Relaxed point defects in CsKBiS2 (Pc)

Each is one defect in a periodic cell, named by the atoms that it adds and removes. Nearby atoms may have rearranged, and its site needn't be the most stable one. Unless it was free, the lattice is the bulk crystal's, which may come from another functional.

One Bi vacancy (Bi11Cs12K12S24, net moment 1 μB), relaxed in r2SCAN+rVV10:
59
Lattice="0 -10.692 0 -7.8331 -21.3839 -7.6626 10.7105 0 -15.4559" pbc="T T T"
Cs 3.16 -25.269 -22.691
S 4.879 -24.775 -19.673
Cs 2.183 -22.621 -19.359
Cs 3.107 -17.077 -18.825
S 0.171 -30.119 -18.556
S 0.676 -25.412 -17.813
K 5.945 -20.234 -17.449
Bi 5.579 -13.654 -17.273
Bi 8.33 -12.345 -17.164
Bi -0.836 -23.583 -16.963
K -1.062 -27.739 -16.756
K 7.516 -16.839 -16.73
S 4.008 -22.534 -16.472
S 4.618 -17.892 -15.808
Cs 1.82 -20.16 -15.457
Cs 2.526 -14.848 -14.899
S 8.053 -12.726 -14.678
S -0.323 -23.305 -14.509
S 9.077 -6.644 -14.076
S 0.227 -17.343 -13.916
K 5.351 -11.61 -13.658
K -3.255 -22.367 -13.494
Bi 8.108 -8.878 -13.419
Bi 5.328 -7.546 -13.411
Bi -3.942 -28.584 -13.089
Bi -1.202 -19.213 -13.027
K -1.529 -25.691 -12.853
K 7.116 -4.424 -12.902
S 3.734 -9.262 -12.506
S -4.538 -24.876 -11.983
S 4.277 -14.022 -11.912
Cs 1.518 -11.728 -11.681
Cs 2.137 -17.181 -11.057
S -0.651 -19.434 -10.562
S -0.057 -14.6 -10.12
K 5.12 -9.777 -9.755
K -3.498 -20.479 -9.553
Bi -4.024 -24.675 -9.479
Bi 4.223 -14.187 -9.401
K -1.838 -16.931 -8.998
Bi -0.964 -12.583 -8.929
S -5.535 -22.775 -8.628
S 3.195 -12.039 -8.596
S -4.835 -26.937 -8.482
S 3.934 -7.394 -7.961
Cs -6.923 -30.082 -7.766
Cs 1.153 -9.442 -7.627
Cs 1.386 -15.23 -7.018
S -1.52 -13.378 -6.642
S -1.039 -17.821 -6.153
K -4.213 -22.64 -5.758
K -3.437 -15.915 -5.455
S -4.595 -19.374 -5.073
Bi -2.089 -9.07 -4.925
S 2.828 -9.32 -4.554
Cs 0.629 -12.016 -4.005
Cs 0.765 -6.178 -3.38
S -1.614 -14.544 -2.658
S -1.685 -8.61 -2.485
